Relaxed surfaces of GeKHf2Te2 (P63/mmc)

Miller indices refer to the conventional cell with roughly a = 3.9 Å, c = 24.3 Å. A slab's termination, or an adsorbate's site, needn't be the most stable one. Unless it was free, the lattice is the bulk crystal's, which may come from another functional.

A (0001) slab (4 Ge, 8 Hf, 4 K and 8 Te atoms), relaxed in r2SCAN+rVV10:
24
Lattice="3.9932 0 0 0 6.9164 0 0 0 38.5023" pbc="T T F"
K 0 6.907 8.014
Te 0 2.351 10.285
Te 1.997 5.723 10.321
Hf 1.997 1.167 12.071
Hf 0 4.601 12.113
Ge 0 0.006 13.504
Ge 1.997 3.453 13.523
Hf 0 2.303 14.926
Hf 1.997 5.767 14.924
Te 1.997 1.151 16.726
Te 0 4.612 16.723
K 1.997 3.458 19.249
K 0 -0.001 19.254
Te 1.997 1.154 21.779
Te 0 4.609 21.776
Hf 0 2.309 23.578
Hf 1.997 5.761 23.576
Ge 1.997 3.465 24.998
Ge 0 6.912 24.979
Hf 1.997 1.142 26.389
Hf 0 4.625 26.431
Te 0 2.264 28.181
Te 1.997 5.809 28.217
K 1.997 3.449 30.489
